Relaxed crystal structures

SbTe4 (R-3m), relaxed in rev-vdW-DF2:
{"group": "R-3m", "cell": {"a": 4.478, "c": 27.699}, "sites": [["Sb", "3a", 0, 0, 0], ["Te", "6c", 0, 0, 0.3968], ["Te", "6c", 0, 0, 0.1979]]}

AgTe4 (R-3m), relaxed in rev-vdW-DF2:
{"group": "R-3m", "cell": {"a": 4.319, "c": 26.763}, "sites": [["Ag", "3a", 0, 0, 0], ["Te", "6c", 0, 0, 0.3892], ["Te", "6c", 0, 0, 0.2009]]}

Sb3Te2 (R-3m), relaxed in rev-vdW-DF2:
{"group": "R-3m", "cell": {"a": 4.251, "c": 30.254}, "sites": [["Sb", "3a", 0, 0, 0], ["Te", "6c", 0, 0, 0.3951], ["Sb", "6c", 0, 0, 0.1934]]}

BiTe4 (R-3m), relaxed in rev-vdW-DF2:
{"group": "R-3m", "cell": {"a": 4.57, "c": 27.532}, "sites": [["Bi", "3a", 0, 0, 0], ["Te", "6c", 0, 0, 0.3985], ["Te", "6c", 0, 0, 0.1959]]}

SnTe4 (R-3m), relaxed in rev-vdW-DF2:
{"group": "R-3m", "cell": {"a": 4.384, "c": 28.887}, "sites": [["Sn", "3a", 0, 0, 0], ["Te", "6c", 0, 0, 0.3969], ["Te", "6c", 0, 0, 0.1975]]}

Te4I (R-3m), relaxed in rev-vdW-DF2:
{"group": "R-3m", "cell": {"a": 4.781, "c": 25.475}, "sites": [["I", "3a", 0, 0, 0], ["Te", "6c", 0, 0, 0.4114], ["Te", "6c", 0, 0, 0.1997]]}

Po3Te2 (R-3m), relaxed in rev-vdW-DF2:
{"group": "R-3m", "cell": {"a": 4.74, "c": 27.006}, "sites": [["Po", "3a", 0, 0, 0], ["Te", "6c", 0, 0, 0.398], ["Po", "6c", 0, 0, 0.1997]]}

BiPo2Te2 (R-3m), relaxed in rev-vdW-DF2:
{"group": "R-3m", "cell": {"a": 4.66, "c": 27.952}, "sites": [["Bi", "3a", 0, 0, 0], ["Te", "6c", 0, 0, 0.3956], ["Po", "6c", 0, 0, 0.1977]]}

SbPo2Te2 (R-3m), relaxed in rev-vdW-DF2:
{"group": "R-3m", "cell": {"a": 4.593, "c": 27.906}, "sites": [["Sb", "3a", 0, 0, 0], ["Te", "6c", 0, 0, 0.394], ["Po", "6c", 0, 0, 0.1993]]}

SbTe4 (R-3m), relaxed in rev-vdW-DF2:
{"group": "R-3m", "cell": {"a": 4.484, "c": 55.407}, "sites": [["Te", "3a", 0, 0, 0], ["Sb", "6c", 0, 0, 0.2998], ["Te", "6c", 0, 0, 0.3973], ["Te", "6c", 0, 0, 0.1015], ["Te", "6c", 0, 0, 0.2005], ["Te", "3b", 0, 0, 0.5]]}

SbTe4 (C2/m), relaxed in rev-vdW-DF2:
{"group": "C2/m", "cell": {"a": 7.949, "b": 4.354, "c": 18.839, "beta": 96.76}, "sites": [["Sb", "4i", 0.2431, 0, 0.2499], ["Te", "4i", 0.074, 0, 0.656], ["Te", "4i", 0.1675, 0, 0.9535], ["Te", "4i", 0.367, 0, 0.546], ["Te", "4i", 0.4741, 0, 0.8442]]}

SbTe4 (P21/m), relaxed in rev-vdW-DF2:
{"group": "P2_1/m", "cell": {"a": 7.654, "b": 4.299, "c": 10.314, "beta": 107.4}, "sites": [["Sb", "2e", 0.1452, 0.25, 0.1924], ["Te", "2e", 0.3412, 0.25, 0.7886], ["Te", "2e", 0.5398, 0.25, 0.4031], ["Te", "2e", 0.7527, 0.25, 0.9878], ["Te", "2e", 0.9633, 0.25, 0.6256]]}
